Orthorhombic MgZnAg4Si2S8 from first principles

MgZnAg4Si2S8 was derived from MgAg2SiS4 (I-42m; itself a constructed crystal) by replacing 50% of the Mg by Zn in an ordered pattern.

We optimised the atoms and lattice with plane-wave HSE06 in VASP, keeping the symmetry. For comparison we relaxed it with r2SCAN (VASP) and the machine-learned potential PET-MAD-S 1.6.

Computing times, on virtual CPUs of a shared Intel Xeon server
Method | k-points | One run
HSE06 (VASP) | 2×2×2 | 5.2 min on 6 CPUs
r2SCAN (VASP) | 4×4×3 | 3.2 min on 4 CPUs
mBJ (VASP) | 4×4×3 | 3.5 min on 2 CPUs
HLE17 (VASP) | 4×4×3 | 7.6 min on 2 CPUs
B1WC (VASP) | 2×2×2 | 2.8 min on 6 CPUs
PET-MAD-S 1.6 | n/a | under 1 s on 1 CPU
One run is the wall time to compute the 16-atom cell from scratch, at fixed geometry with those k-points, plus any analysis of its bands, orbitals and charges, which differs between methods. Semilocal runs correct the energies, forces and stresses of HSE06 (VASP) for a coarse k-mesh, and a single run's time leaves them out.

The formation energy's elemental references include the S8 molecule. Optical values are for the mean permittivity over polarisations, from direct transitions, broadened by 0.1 eV or more, and lack excitons, local fields and phonons. They have a k-mesh of their own (6×6×6), which can leave them a few per cent off. For HSE06 they come from its own bands, often on a coarser mesh. The onset of absorption is not the band gap. In tests on known crystals, it was typically 23% too low in PBEsol and 8% too low in r2SCAN, but 9% too high with the hybrid HSE06. In tests on transparent crystals, the index at 589 nm was typically 11% too high in PBEsol and 6% too high in r2SCAN, and 3 or 4% off with the hybrid HSE06. The HSE06 k-mesh is coarse, which can put its gap about 0.1 eV off.

Property | HSE06 | r2SCAN | PET-MAD-S 1.6
Band gap (eV) | 2.42 | 1.71 | n/a
Formation energy (eV/atom) | −0.658 | −0.676 | −0.696
Volume per atom (Å³) | 21.41 | 21.16 | 21.21
Onset of strong absorption (10 per μm), in eV | 4.14 | 3.42 | n/a
Reflectance at 589 nm (%) | 16.1 | 19.7 | n/a
Refractive index at 589 nm | 2.34 | 2.60 | n/a

In HSE06 the valence edge is mainly S p and Ag d.

At 0 K, PBEsol in the program VASP finds no imaginary vibration at the zone centre.

Orthorhombic, Amm2 (No. 38), with a = 7.606 Å, b = 7.598 Å, c = 11.852 Å
Zn 2a (0, 0, 0.0010)
Mg 2b (1/2, 0, 0.4989)
Si 2a (0, 0, 0.4965), 2b (1/2, 0, 0.0036)
S 4d (0, 0.272, 0.1035), 4e (1/2, 0.226, 0.1094), 4c (0.271, 0, 0.8973), 4c (0.225, 0, 0.3900)
Ag 8f (0.246, 0.256, 0.2499)

Mg has 4 S at 2.46 Å; Zn has 4 S at 2.40 Å; Si has 4 S at 2.12 to 2.15 Å.